Relaxed structures from a DFT study of an O vacancy near the interface of amorphous SiO2 on amorphous InGaZnO4 (model 2)

They can include metastable forms and reference structures, such as a clean host or a free molecule. Learned potentials proposed many of the starting structures, and made any amorphous part.

A periodic cell (Ga20In20O149Si35Zn20), relaxed in r2SCAN:
244
Lattice="11 0 0 0 11 0 0 0 26.7144" pbc="T T T"
O 6.969 1.446 0.141
In 8.377 5.764 0.072
In -0.001 9.056 0.089
Zn 9.025 1.176 0.223
O 3.531 9.074 0.179
O 7.244 3.941 0.522
Zn 10.724 3.534 0.615
O 6.703 6.899 0.754
O 6.805 9.484 0.919
Zn 5.893 0.17 0.988
O 9.744 10.57 0.992
Ga 2.547 10.548 1.117
Zn 2.666 7.578 1.258
O 9.753 7.846 1.335
Zn 2.352 2.575 1.727
O 3.959 6.252 1.704
O 4.233 0.07 1.82
O 9.533 2.419 1.777
O 1.455 9.2 1.834
O 1.01 4.092 2.025
O 9.07 5.341 2.083
O 1.626 0.874 2.166
In 8.498 9.249 2.283
Zn 10.565 0.751 2.45
Zn 10.712 6.567 2.365
In 7.891 3.445 2.584
In 5.718 6.676 2.61
O 3.534 3.335 2.974
O 1.495 6.848 2.957
In 2.845 5.255 3.209
O 6.602 2.011 3.379
O 7.471 7.651 3.462
Ga 4.569 10.28 3.489
O 8.953 10.844 3.542
O 6.751 5.072 3.644
Ga 1.654 8.604 3.657
O 3.56 8.761 3.727
In 0.068 3.624 3.815
Ga 8.49 5.993 3.831
O 6.372 10.201 3.779
Zn 4.811 2.398 4.04
Zn 1.926 0.848 4.276
O 0.167 1.65 4.262
Ga 7.375 0.676 4.428
O 9.142 4.071 4.401
O 4.438 6.263 4.433
O 10.073 6.727 4.429
O 3.863 0.631 4.528
O 0.944 10.029 4.641
O 1.551 4.647 5.098
Zn 6.88 8.684 5.128
Zn 10.099 0.101 5.167
Ga 5.729 5.138 5.334
Ga 3.738 7.716 5.488
O 4.562 3.651 5.606
O 1.819 7.789 5.554
O 8.629 1.346 5.661
O 5.043 9.016 6.01
In 0.271 6.343 6.112
O 6.648 6.733 6.111
O 8.335 9.576 6.062
Ga 2.773 3.629 6.173
O 6.161 0.979 6.287
O 2.38 1.806 6.317
In 9.028 3.251 6.413
O 7.036 4.22 6.417
Ga 1.128 9.499 6.484
In 4.286 0.091 6.573
O 0.007 10.981 6.949
O 9.549 5.318 7.122
O 3.989 6.656 7.062
Zn 7.854 0.409 7.29
Zn 6.147 2.702 7.321
Ga 7.731 5.802 7.306
O 2.712 9.864 7.333
Ga 0.903 1.497 7.443
O 10.893 3.027 7.401
O 10.897 8.323 7.423
Zn 5.578 7.731 7.517
Ga 9.088 8.841 7.526
O 2.827 4.122 7.934
O 8.043 2.29 8.147
O 1.068 6.09 8.166
O 8.196 7.434 8.32
Ga 2.976 5.966 8.412
Zn 10.954 4.532 8.627
O 4.421 0.579 8.668
O 8.447 10.148 8.734
Zn 3.349 2.535 8.941
O 1.687 1.448 9.116
O 5.393 3.06 9.067
O 7.167 5.27 9.052
O 5.431 8.62 9.144
Ga 0.69 7.815 9.203
In 3.593 9.664 9.262
O 2.579 7.702 9.566
Ga 8.598 2.701 9.83
Ga 8.69 6.187 9.789
O 4.127 5.707 9.902
Ga 5.663 4.657 9.958
O 0.54 9.56 10.042
Zn 9.903 10.609 9.992
O 9.988 1.535 10.146
O 9.49 4.397 10.135
O 10.311 7.083 10.161
In 7.165 9.018 10.17
In 5.26 1.311 10.505
Ga 0.715 1.988 10.553
O 3.686 2.601 10.942
O 1.079 3.783 10.915
O 7.381 2.179 11.144
O 7.861 7.183 11.121
O 3.576 10.464 11.209
O 6.199 10.606 11.188
Ga 3.707 6.981 11.255
O 8.816 9.775 11.482
Ga 2.741 3.844 11.809
O 5.986 4.8 11.774
In 1.597 10.087 11.763
Zn 10.573 4.619 11.892
O 0.876 1.054 12.125
In 9.742 7.957 12.121
O 5.218 7.715 12.168
O 2.629 8.167 12.297
In 7.619 0.358 12.426
O 3.088 5.585 12.431
Zn 6.9 3.384 12.694
O 10.784 6.255 12.755
In 6.798 6.467 12.795
In 4.283 9.44 13.051
Zn 1.422 6.974 13.225
O 0.265 9.011 13.288
O 6.066 1.851 13.445
O 2.452 3.359 13.562
O 10.262 3.473 13.628
O 7.971 4.744 13.646
O 8.419 7.494 13.733
O 8.866 0.762 13.911
In 0.809 2.045 13.929
O 2.367 10.412 13.862
O 5.71 10.447 14.134
In 3.302 5 14.494
Si 1.026 9.799 14.504
Si 9.136 4.133 14.625
Si 5.586 0.957 14.712
O 0.012 10.976 14.997
O 2.009 6.488 15.139
O 6.436 7.762 15.143
O 4.073 1.282 15.203
Si 8.063 8.012 15.212
Si 9.373 10.934 15.172
O 8.697 9.487 15.324
O 8.345 3.052 15.534
O 3.947 8.235 15.454
O 9.838 5.118 15.732
O 1.553 2.186 15.79
O 1.319 8.886 15.795
O 6.532 1.215 16.015
O 4.796 5.875 16.036
Si 2.471 7.784 16.024
Si 3.092 2.126 16.148
O 3.787 3.667 16.188
Si 5.284 7.609 16.36
O 9.086 0.728 16.543
Si 7.931 1.852 16.523
O 8.594 7.218 16.51
Si 9.354 5.908 17.07
Si 4.626 4.686 17.19
O 2.619 7.572 17.607
O 3.153 1.673 17.688
O 5.993 4.091 17.72
O 7.856 2.39 18.04
O 8.374 5.015 17.986
O 10.529 6.369 18.084
O 0.713 0.698 18.438
Si 7.398 3.856 18.509
O 3.717 5.016 18.459
Si 1.987 1.68 18.798
O 1.404 3.146 19.16
Si 2.594 7.976 19.176
O 9.821 9.737 19.307
O 2.998 9.509 19.463
Si 10.826 10.995 19.606
Si 10.863 6.608 19.663
O 1.132 7.597 19.728
Si 3.833 5.499 20.018
O 3.637 7.088 20.008
O 2.808 1.1 20.073
O 7.316 3.857 20.114
O 9.916 1.109 20.373
O 0.165 5.162 20.358
Si 1.277 3.988 20.545
O 9.707 7.412 20.489
O 5.271 5.28 20.646
Si 2.528 10.594 20.583
Si 9.27 8.966 20.671
O 0.933 10.446 20.672
O 2.701 4.707 20.846
O 7.683 9.031 21.04
Si 6.468 4.481 21.347
O 0.982 2.924 21.736
Si 9.393 0.594 21.828
O 7.772 0.546 21.944
O 9.806 9.977 21.888
O 3.172 10.437 22.025
O 5.818 3.308 22.242
O 7.341 5.493 22.224
Si 7.236 10.023 22.28
O 5.644 9.902 22.364
O 10.062 1.552 22.938
Si 4.387 10.635 23.049
Si 0.486 2.314 23.148
O 4.826 1.153 23.35
O 9.621 5.017 23.387
O 8.796 7.423 23.375
Si 8.249 5.892 23.503
Si 5.275 2.673 23.605
O 7.831 9.747 23.773
O 1.403 1.266 24.011
O 3.932 3.415 24.186
O 0.499 3.531 24.196
O 0.929 6.058 24.293
Si 8.867 8.668 24.414
O 3.91 9.975 24.434
Si 10.778 4.929 24.489
O 6.437 2.827 24.739
O 3.203 7.402 24.817
O 7.537 5.625 24.9
O 10.307 9.17 24.863
Si 2.047 6.421 25.406
Si 4.005 8.693 25.403
O 5.583 8.331 25.474
Si 1.21 1.302 25.642
Si 3.454 3.567 25.722
O 8.166 8.153 25.817
O 2.75 5.006 25.924
O 10.226 4.922 26.037
O 10.784 1.864 26.171
O 2.37 2.407 26.254
O 1.546 10.849 26.265
Si 6.357 2.909 26.362
O 1.299 7.183 26.618
Si 6.74 8.249 26.569
O 4.756 3.206 26.665

A periodic cell (Ga20In20O149Si35Zn20, charge +2), relaxed in r2SCAN:
244
Lattice="11 0 0 0 11 0 0 0 26.7144" pbc="T T T"
O 4.77 3.223 0.007
In 0.015 9.065 0.016
In 8.461 5.858 0.107
O 3.536 9.086 0.098
Zn 9.057 1.207 0.232
O 7.023 1.522 0.184
Zn 10.781 3.554 0.603
O 7.263 4.027 0.578
O 6.73 6.959 0.714
Zn 5.915 0.213 0.92
O 6.815 9.527 0.895
O 9.773 10.575 0.97
Ga 2.575 10.534 1.063
Zn 2.708 7.587 1.207
O 9.755 7.826 1.248
Zn 2.404 2.565 1.725
O 3.998 6.27 1.686
O 4.262 0.067 1.764
O 9.614 2.448 1.813
O 1.491 9.19 1.802
O 1.083 4.097 2.01
O 1.657 0.859 2.13
O 9.146 5.369 2.102
In 8.523 9.271 2.233
Zn 10.761 6.616 2.329
Zn 10.612 0.742 2.427
In 7.961 3.489 2.589
In 5.777 6.685 2.567
O 3.531 3.32 3.041
O 1.532 6.853 2.954
In 2.881 5.264 3.166
O 6.676 2.056 3.384
O 7.522 7.687 3.431
Ga 4.637 10.296 3.427
O 9.012 10.85 3.529
O 6.825 5.118 3.65
Ga 1.704 8.611 3.615
O 3.614 8.783 3.706
In 0.116 3.602 3.775
Ga 8.559 6.043 3.829
O 6.432 10.233 3.765
Zn 4.892 2.423 4.019
Zn 2.002 0.811 4.173
O 0.269 1.646 4.285
Ga 7.45 0.71 4.408
O 9.229 4.119 4.418
O 4.513 6.282 4.404
O 10.116 6.821 4.431
O 3.926 0.647 4.466
O 1.003 10.02 4.617
Zn 10.161 0.118 5.138
O 1.6 4.648 5.097
Zn 6.955 8.726 5.093
Ga 5.804 5.195 5.325
Ga 3.811 7.749 5.425
O 4.658 3.673 5.627
O 1.885 7.788 5.558
O 8.707 1.39 5.652
O 5.095 9.055 5.998
Ga 2.855 3.614 6.087
In 0.306 6.35 6.089
O 6.758 6.828 6.13
O 8.387 9.604 6.082
O 6.227 1.005 6.254
O 2.539 1.79 6.341
In 9.114 3.312 6.422
O 7.1 4.292 6.41
Ga 1.196 9.459 6.446
In 4.346 0.13 6.503
O 0.051 10.927 6.932
O 4.117 6.673 6.993
O 9.621 5.372 7.127
Zn 6.198 2.741 7.238
Zn 7.921 0.464 7.265
Ga 1.001 1.424 7.344
O 0.007 2.975 7.32
Ga 7.827 5.862 7.283
O 2.76 9.918 7.295
Zn 5.645 7.807 7.494
O 10.979 8.318 7.482
Ga 9.198 8.905 7.519
O 2.814 4.122 7.892
O 8.089 2.364 8.126
O 1.23 6.167 8.153
Ga 3.121 6.006 8.327
Zn 0.784 4.28 8.449
O 8.383 7.509 8.462
O 4.538 0.572 8.644
O 8.523 10.213 8.733
Zn 3.432 2.484 8.889
O 1.75 1.418 9.049
O 5.427 3.027 9.012
O 7.211 5.372 9.011
Ga 0.781 7.773 9.24
O 5.5 8.619 9.181
In 3.644 9.707 9.178
O 2.714 7.765 9.598
Ga 8.634 2.74 9.814
Ga 5.739 4.63 9.836
O 4.266 5.727 9.779
Ga 8.816 6.117 9.775
Zn 10.049 10.599 9.926
O 9.986 1.53 10.102
In 7.326 8.951 10.079
O 0.615 9.482 10.097
Ga 0.723 2.011 10.43
O 1.143 3.858 10.417
O 9.325 4.394 10.377
O 10.568 6.866 10.384
In 5.263 1.262 10.531
O 3.713 2.657 10.959
O 7.387 2.055 11.093
Ga 3.776 7.018 11.113
O 3.62 10.639 11.103
O 8.068 7.138 11.183
O 6.256 10.45 11.302
Zn 10.909 5.032 11.386
O 8.96 9.715 11.441
Ga 2.727 3.989 11.64
O 6.035 4.665 11.672
In 1.685 10.117 11.806
O 0.798 0.999 11.941
O 2.83 5.757 12.069
O 5.333 7.559 12.127
In 7.861 0.355 12.267
In 9.784 7.899 12.277
O 2.842 8.394 12.354
In 6.904 6.245 12.643
In 4.711 9.533 12.581
Zn 6.753 3.225 12.675
O 10.968 6.102 13.011
O 1.678 3.575 13.069
Zn 1.744 7.028 13.153
O 6.052 1.609 13.341
O 0.282 8.955 13.36
O 7.862 4.488 13.774
In 0.981 1.77 13.855
O 8.225 7.373 13.897
O 10.18 3.099 14.008
O 1.936 10.839 14.004
O 8.239 10.939 14.162
O 5.003 10.447 14.348
In 0.716 4.726 14.541
Si 5.269 0.998 14.638
Si 0.804 9.873 14.614
Si 8.933 3.776 14.775
O 3.863 1.838 14.865
O 10.686 10.948 15.142
O 1.804 6.454 15.19
Si 8.078 7.802 15.445
O 3.767 8.145 15.428
Si 9.109 10.593 15.428
O 1.557 3.018 15.562
O 6.475 8.274 15.588
O 8.121 2.808 15.752
O 9.815 4.856 15.789
O 9.074 9.002 15.777
O 1.285 8.963 15.856
O 6.096 1.194 16.041
Si 3.099 2.712 15.989
Si 5.122 7.621 15.996
Si 2.263 7.713 16.081
O 3.966 4.086 16.179
O 8.227 6.669 16.579
O 8.58 0.387 16.713
Si 7.523 1.607 16.668
O 5.149 6.304 16.807
Si 9.286 5.6 17.195
O 2.956 1.925 17.377
Si 4.691 4.823 17.407
O 2.63 7.56 17.63
O 6.054 4.187 17.883
O 8.595 4.514 18.127
O 10.438 6.32 18.06
O 7.456 2.104 18.198
O 0.649 0.823 18.319
Si 1.949 1.795 18.63
O 3.685 4.966 18.625
Si 7.351 3.637 18.676
O 1.391 3.224 19.149
Si 2.561 7.966 19.222
O 9.872 9.791 19.236
Si 10.822 0.097 19.532
O 2.99 9.495 19.451
O 2.912 1.126 19.744
Si 10.804 6.595 19.658
O 1.082 7.574 19.685
O 3.615 7.095 20.057
Si 3.792 5.499 20.168
O 9.883 1.178 20.309
O 7.288 3.772 20.259
O 0.1 5.163 20.364
O 9.655 7.455 20.412
Si 2.578 10.717 20.458
Si 1.231 4 20.572
Si 9.277 9.03 20.593
O 0.98 10.625 20.576
O 5.237 5.269 20.768
O 7.687 9.102 20.942
O 2.615 4.755 20.965
Si 6.431 4.444 21.463
O 0.963 2.881 21.707
Si 9.383 0.637 21.771
O 9.834 10.027 21.799
O 7.764 0.588 21.871
O 3.236 10.717 21.898
Si 7.227 10.066 22.205
O 5.771 3.25 22.305
O 7.309 5.467 22.308
O 5.636 9.932 22.28
O 10.05 1.555 22.91
Si 4.396 10.66 23.008
Si 0.476 2.3 23.142
O 8.781 7.45 23.335
O 9.634 5.048 23.39
O 4.915 1.093 23.538
Si 8.263 5.918 23.537
Si 5.291 2.646 23.701
O 7.848 9.787 23.682
O 1.397 1.261 24.006
O 3.93 3.38 24.235
O 0.495 3.526 24.172
O 0.964 6.042 24.276
O 3.804 9.853 24.26
Si 8.873 8.713 24.352
Si 10.796 4.932 24.482
O 6.463 2.908 24.797
O 3.27 7.311 24.824
O 10.324 9.199 24.791
O 7.596 5.685 24.958
Si 4.009 8.669 25.329
Si 2.068 6.388 25.406
O 5.607 8.412 25.417
Si 1.214 1.296 25.636
Si 3.462 3.55 25.767
O 8.178 8.252 25.772
O 10.265 4.934 26.037
O 2.726 4.97 25.969
O 10.8 1.878 26.172
O 1.532 10.831 26.241
O 2.393 2.367 26.276
Si 6.389 2.984 26.42
Si 6.754 8.307 26.522
O 1.319 7.191 26.594

A periodic cell (Ga20In20O149Si35Zn20, charge +2), relaxed in HSE06:
244
Lattice="11 0 0 0 11 0 0 0 26.7144" pbc="T T T"
In 0.026 9.079 0.035
In 8.399 5.749 0.067
O 3.555 9.105 0.076
Zn 9.044 1.2 0.205
O 6.989 1.474 0.162
Zn 10.766 3.549 0.613
O 7.245 3.967 0.575
O 6.752 6.92 0.715
Zn 5.903 0.136 0.885
O 6.844 9.48 0.906
O 9.78 10.593 0.967
Ga 2.587 10.551 1.061
Zn 2.737 7.608 1.197
O 9.823 7.893 1.318
Zn 2.392 2.605 1.733
O 4.033 6.31 1.718
O 4.271 0.045 1.776
O 9.569 2.437 1.772
O 1.53 9.2 1.803
O 1.047 4.105 2.032
O 1.671 0.882 2.117
O 9.122 5.38 2.069
In 8.559 9.283 2.242
Zn 10.788 6.594 2.31
Zn 10.606 0.781 2.41
In 7.976 3.49 2.607
In 5.812 6.699 2.58
O 3.524 3.362 3.046
O 1.559 6.86 2.959
In 2.923 5.306 3.19
O 6.682 2.092 3.418
O 7.534 7.703 3.438
Ga 4.636 10.314 3.454
O 9.008 10.863 3.534
Ga 1.717 8.616 3.615
O 6.846 5.138 3.66
O 3.615 8.806 3.739
In 0.161 3.633 3.832
Ga 8.575 6.056 3.803
O 6.427 10.258 3.792
Zn 4.883 2.45 4.029
Zn 1.996 0.794 4.145
O 0.278 1.664 4.266
Ga 7.458 0.727 4.403
O 9.249 4.107 4.399
O 4.534 6.309 4.421
O 10.14 6.785 4.419
O 3.919 0.667 4.483
O 1.01 10.02 4.614
Zn 10.167 0.148 5.136
O 1.615 4.67 5.123
Zn 6.96 8.746 5.105
Ga 5.827 5.216 5.333
Ga 3.813 7.772 5.441
O 4.663 3.715 5.627
O 1.88 7.803 5.572
O 8.698 1.403 5.658
O 5.096 9.075 6.013
Ga 2.874 3.647 6.111
In 0.306 6.374 6.099
O 8.388 9.611 6.111
O 6.757 6.83 6.153
O 6.215 1.022 6.293
O 2.563 1.83 6.377
In 9.112 3.323 6.418
O 7.116 4.301 6.42
Ga 1.206 9.478 6.449
In 4.345 0.151 6.518
O 0.077 10.954 6.913
O 4.095 6.713 7.013
O 9.624 5.386 7.1
Zn 7.919 0.467 7.268
Ga 1.008 1.453 7.341
Zn 6.22 2.755 7.268
O 0.008 2.998 7.304
Ga 7.838 5.869 7.295
O 2.768 9.937 7.306
Zn 5.641 7.82 7.503
O 10.983 8.349 7.501
Ga 9.198 8.911 7.543
O 2.816 4.157 7.911
O 8.106 2.377 8.14
O 1.218 6.188 8.17
Ga 3.109 6.038 8.344
Zn 0.789 4.29 8.455
O 8.391 7.509 8.472
O 4.522 0.59 8.667
O 8.52 10.211 8.755
Zn 3.421 2.502 8.897
O 5.427 3.048 9.033
O 7.199 5.394 9.018
O 1.728 1.455 9.052
O 5.509 8.653 9.184
In 3.654 9.717 9.184
Ga 0.764 7.79 9.259
O 2.699 7.791 9.617
Ga 8.622 2.746 9.836
Ga 5.728 4.655 9.849
O 4.267 5.764 9.786
Ga 8.791 6.136 9.799
Zn 10.016 10.613 9.978
O 9.975 1.546 10.137
In 7.313 8.979 10.097
O 0.575 9.48 10.142
Ga 0.712 2.02 10.443
O 1.125 3.865 10.437
O 9.301 4.41 10.385
O 10.546 6.881 10.404
In 5.252 1.282 10.53
O 3.716 2.677 10.97
O 7.372 2.056 11.112
Ga 3.757 7.031 11.128
O 3.593 10.625 11.105
O 8.05 7.164 11.199
O 6.221 10.475 11.312
Zn 10.883 5.045 11.395
O 8.909 9.728 11.475
Ga 2.706 3.99 11.654
O 6.041 4.69 11.684
In 1.67 10.12 11.816
O 0.815 1.011 11.951
O 2.822 5.757 12.069
O 5.308 7.579 12.137
In 7.804 0.361 12.305
In 9.769 7.914 12.288
O 2.82 8.4 12.373
In 6.878 6.274 12.647
In 4.68 9.544 12.585
Zn 6.748 3.244 12.691
O 10.955 6.109 13.027
O 1.671 3.581 13.088
Zn 1.737 7.017 13.163
O 6.052 1.624 13.37
O 0.254 8.972 13.366
O 7.858 4.484 13.8
In 0.978 1.777 13.861
O 8.187 7.375 13.91
O 10.182 3.108 14.03
O 1.909 10.848 14.012
O 8.262 10.977 14.178
O 4.999 10.457 14.339
In 0.701 4.724 14.553
Si 0.789 9.873 14.623
Si 5.267 1.001 14.655
Si 8.927 3.771 14.794
O 3.868 1.842 14.89
O 1.797 6.444 15.195
O 10.682 10.937 15.181
O 3.77 8.123 15.438
Si 9.105 10.593 15.446
Si 8.06 7.801 15.458
O 1.556 3.014 15.562
O 6.463 8.272 15.631
O 8.128 2.788 15.765
O 9.805 4.85 15.807
O 1.292 8.95 15.844
O 9.056 9.001 15.77
Si 3.091 2.715 16.002
Si 5.115 7.615 16.034
O 6.097 1.179 16.056
Si 2.261 7.702 16.078
O 3.943 4.095 16.197
O 8.229 6.672 16.588
O 8.568 0.369 16.736
Si 7.522 1.595 16.679
O 5.149 6.298 16.836
Si 9.275 5.596 17.206
O 2.951 1.931 17.39
Si 4.683 4.816 17.421
O 2.63 7.55 17.624
O 6.044 4.161 17.869
O 8.574 4.516 18.132
O 10.426 6.307 18.074
O 7.454 2.097 18.207
O 0.658 0.828 18.337
Si 1.958 1.794 18.648
Si 7.338 3.628 18.672
O 3.697 4.961 18.651
O 1.409 3.221 19.173
Si 2.561 7.96 19.212
O 9.887 9.793 19.241
O 2.988 9.49 19.425
Si 10.835 0.095 19.544
O 2.926 1.114 19.748
Si 10.808 6.59 19.662
O 1.085 7.565 19.671
O 3.612 7.101 20.056
O 7.262 3.77 20.25
Si 3.794 5.509 20.186
O 9.898 1.173 20.32
O 0.11 5.163 20.369
O 9.672 7.459 20.418
Si 2.59 10.701 20.447
Si 1.241 4.006 20.587
Si 9.296 9.032 20.594
O 0.995 10.617 20.578
O 5.236 5.295 20.794
O 7.71 9.101 20.943
O 2.619 4.768 20.981
Si 6.434 4.458 21.459
O 0.97 2.893 21.721
Si 9.402 0.632 21.779
O 9.851 10.025 21.8
O 7.786 0.578 21.887
O 3.26 10.667 21.88
Si 7.258 10.055 22.212
O 5.782 3.273 22.314
O 7.343 5.478 22.27
O 5.668 9.926 22.275
O 10.063 1.555 22.913
Si 4.42 10.647 22.985
Si 0.482 2.307 23.15
O 8.804 7.441 23.341
O 9.644 5.046 23.392
O 4.909 1.097 23.487
Si 8.274 5.914 23.517
Si 5.287 2.641 23.688
O 7.871 9.768 23.688
O 1.402 1.27 24.01
O 3.929 3.369 24.226
O 0.495 3.53 24.18
O 0.969 6.04 24.288
O 3.855 9.848 24.251
Si 8.892 8.695 24.364
Si 10.799 4.935 24.488
O 6.45 2.875 24.796
O 3.279 7.32 24.809
O 10.333 9.186 24.815
O 7.572 5.662 24.915
Si 4.034 8.665 25.321
Si 2.084 6.396 25.401
O 5.625 8.385 25.436
Si 1.216 1.31 25.637
Si 3.462 3.552 25.753
O 8.199 8.212 25.775
O 10.251 4.933 26.034
O 2.756 4.984 25.956
O 10.801 1.882 26.165
O 1.545 10.85 26.243
O 2.382 2.392 26.272
Si 6.365 2.934 26.415
Si 6.781 8.268 26.529
O 1.347 7.196 26.592
O 4.758 3.205 26.711

A periodic cell (Ga20In20O149Si35Zn20, charge +1, net moment 1 μB), relaxed in HSE06:
244
Lattice="11 0 0 0 11 0 0 0 26.7144" pbc="T T T"
O 6.969 1.453 0.138
In 8.377 5.725 0.056
In 0.02 9.075 0.061
O 3.548 9.113 0.075
Zn 9.031 1.186 0.197
Zn 10.741 3.541 0.613
O 7.23 3.945 0.554
O 6.742 6.907 0.717
Zn 5.893 0.126 0.897
O 6.837 9.47 0.91
O 9.767 10.591 0.979
Ga 2.573 10.563 1.067
Zn 2.728 7.616 1.201
O 9.813 7.896 1.342
Zn 2.362 2.611 1.736
O 4.017 6.311 1.714
O 4.258 0.045 1.78
O 9.535 2.427 1.752
O 1.513 9.209 1.796
O 1.01 4.106 2.036
O 1.657 0.886 2.128
O 9.088 5.367 2.058
Zn 10.763 6.575 2.321
In 8.542 9.276 2.259
Zn 10.579 0.784 2.421
In 7.945 3.473 2.599
In 5.793 6.692 2.583
O 1.542 6.866 2.943
O 3.515 3.376 3.019
In 2.902 5.312 3.195
O 6.648 2.079 3.412
O 7.51 7.69 3.446
Ga 4.606 10.31 3.461
O 8.967 10.86 3.543
Ga 1.678 8.62 3.613
O 6.811 5.125 3.66
O 3.575 8.806 3.731
In 0.13 3.641 3.844
Ga 8.545 6.032 3.803
O 6.396 10.247 3.791
Zn 4.849 2.453 4.027
Zn 1.958 0.807 4.178
O 0.226 1.663 4.246
Ga 7.408 0.722 4.427
O 9.203 4.088 4.383
O 4.506 6.313 4.418
O 10.123 6.755 4.393
O 3.892 0.669 4.48
O 0.968 10.022 4.609
Zn 10.123 0.144 5.141
O 1.587 4.675 5.108
Zn 6.927 8.736 5.114
Ga 5.791 5.215 5.343
Ga 3.767 7.773 5.436
O 4.617 3.717 5.619
O 1.831 7.803 5.564
O 8.661 1.393 5.669
O 5.054 9.074 5.993
Ga 2.828 3.643 6.11
In 0.254 6.381 6.111
O 8.346 9.595 6.13
O 6.717 6.819 6.166
O 6.184 1.02 6.279
O 2.485 1.827 6.324
In 9.063 3.318 6.419
O 7.072 4.296 6.427
In 4.314 0.146 6.513
Ga 1.15 9.475 6.453
O 0.033 10.955 6.907
O 9.575 5.374 7.046
O 4.04 6.713 6.999
Zn 7.881 0.45 7.291
Ga 0.958 1.454 7.342
Zn 6.186 2.753 7.285
O 10.966 3.004 7.291
Ga 7.803 5.866 7.326
O 2.725 9.94 7.285
Zn 5.595 7.816 7.493
O 10.918 8.336 7.488
Ga 9.12 8.888 7.587
O 2.766 4.153 7.905
O 8.058 2.362 8.139
O 1.154 6.172 8.169
Ga 3.053 6.044 8.335
Zn 0.735 4.277 8.478
O 8.346 7.46 8.491
O 4.47 0.622 8.638
O 8.422 10.174 8.786
Zn 3.378 2.515 8.913
O 1.689 1.466 9.042
O 5.392 3.073 9.043
O 7.169 5.35 9.037
O 5.464 8.71 9.127
In 3.6 9.735 9.169
Ga 0.684 7.776 9.265
O 2.628 7.792 9.577
Ga 8.582 2.739 9.838
O 4.237 5.787 9.752
Ga 5.688 4.673 9.902
Ga 8.704 6.122 9.882
Zn 9.893 10.595 10.031
O 9.939 1.531 10.079
O 0.478 9.477 10.104
In 7.195 8.939 10.198
Ga 0.662 2.005 10.443
O 9.29 4.39 10.372
O 10.479 6.877 10.434
In 5.257 1.32 10.486
O 1.091 3.849 10.451
O 3.696 2.669 10.962
O 7.338 2.073 11.112
Ga 3.704 7.059 11.086
O 3.492 10.622 11.068
O 7.954 7.122 11.274
O 6.134 10.533 11.31
Zn 10.845 5.033 11.418
O 8.799 9.705 11.519
Ga 2.69 3.978 11.662
O 6.002 4.742 11.73
In 1.575 10.091 11.77
O 0.73 0.994 11.946
O 5.289 7.717 11.934
O 2.83 5.746 12.042
O 2.751 8.375 12.334
In 7.701 0.364 12.371
In 9.705 7.881 12.351
In 4.55 9.584 12.585
Zn 6.79 3.3 12.698
In 6.696 6.365 12.82
O 10.963 6.072 13.045
O 1.701 3.538 13.106
Zn 1.734 6.968 13.169
O 0.227 8.995 13.349
O 6.133 1.667 13.432
O 7.916 4.49 13.8
In 0.971 1.729 13.862
O 8.257 7.404 13.924
O 1.991 10.806 13.905
O 8.533 0.197 14.143
O 10.216 3.093 14.062
O 5.148 10.441 14.284
In 0.737 4.676 14.583
Si 0.897 9.839 14.584
Si 5.351 0.974 14.686
Si 8.956 3.773 14.807
O 3.922 1.744 14.928
O 1.843 6.376 15.175
O 3.899 7.944 15.247
O 10.867 10.941 15.232
Si 9.259 10.668 15.429
Si 5.323 7.267 15.51
Si 8.116 7.873 15.47
O 1.592 2.924 15.562
O 6.544 8.289 15.672
O 1.474 8.898 15.742
O 9.134 9.079 15.703
O 8.134 2.822 15.791
O 9.846 4.832 15.83
Si 3.128 2.643 16.006
Si 2.447 7.64 15.983
O 6.192 1.113 16.083
O 3.97 4.021 16.162
O 8.368 6.752 16.595
O 8.716 0.422 16.731
Si 7.606 1.589 16.694
O 5.267 6.184 16.668
Si 9.32 5.612 17.209
Si 4.743 4.799 17.336
O 2.999 1.891 17.413
O 2.748 7.543 17.548
O 6.024 4.054 17.895
O 8.548 4.569 18.126
O 10.493 6.261 18.094
O 7.55 2.082 18.226
O 0.695 0.818 18.337
O 3.74 5.011 18.559
Si 1.993 1.782 18.657
Si 7.363 3.616 18.668
Si 2.649 7.964 19.116
O 1.441 3.213 19.168
O 9.901 9.791 19.242
O 3.045 9.502 19.36
Si 10.872 0.077 19.533
O 1.164 7.585 19.584
Si 10.899 6.6 19.652
O 2.938 1.114 19.788
O 3.661 7.114 20.024
Si 3.864 5.524 20.096
O 9.955 1.165 20.319
O 7.317 3.74 20.257
O 0.215 5.193 20.398
O 9.773 7.464 20.437
Si 2.625 10.663 20.418
Si 1.326 4.014 20.577
Si 9.349 9.023 20.603
O 1.03 10.561 20.552
O 5.313 5.312 20.697
O 2.73 4.744 20.926
O 7.764 9.075 20.966
Si 6.464 4.467 21.422
O 1.041 2.918 21.731
Si 9.446 0.631 21.771
O 9.896 10.026 21.809
O 7.83 0.569 21.884
O 3.285 10.586 21.857
Si 7.301 10.047 22.214
O 5.764 3.322 22.299
O 7.359 5.487 22.252
O 5.712 9.922 22.283
O 10.1 1.573 22.895
Si 4.443 10.636 22.961
Si 0.519 2.323 23.14
O 4.895 1.114 23.412
O 9.643 5.029 23.393
O 8.824 7.43 23.357
Si 8.278 5.906 23.509
Si 5.27 2.653 23.653
O 7.901 9.767 23.7
O 1.42 1.277 24.01
O 3.911 3.362 24.215
O 0.514 3.536 24.184
O 0.959 6.049 24.29
O 3.893 9.873 24.258
Si 8.905 8.684 24.379
Si 10.8 4.933 24.488
O 6.431 2.859 24.772
O 3.265 7.343 24.799
O 10.343 9.174 24.84
O 7.561 5.651 24.9
Si 4.034 8.678 25.321
Si 2.08 6.408 25.395
O 5.62 8.371 25.444
Si 1.209 1.317 25.635
Si 3.451 3.555 25.743
O 8.196 8.199 25.783
O 2.763 4.997 25.94
O 10.243 4.929 26.031
O 10.787 1.878 26.153
O 1.543 10.862 26.245
O 2.363 2.41 26.275
Si 6.349 2.914 26.392
Si 6.777 8.257 26.534
O 1.344 7.197 26.593
O 4.747 3.197 26.693
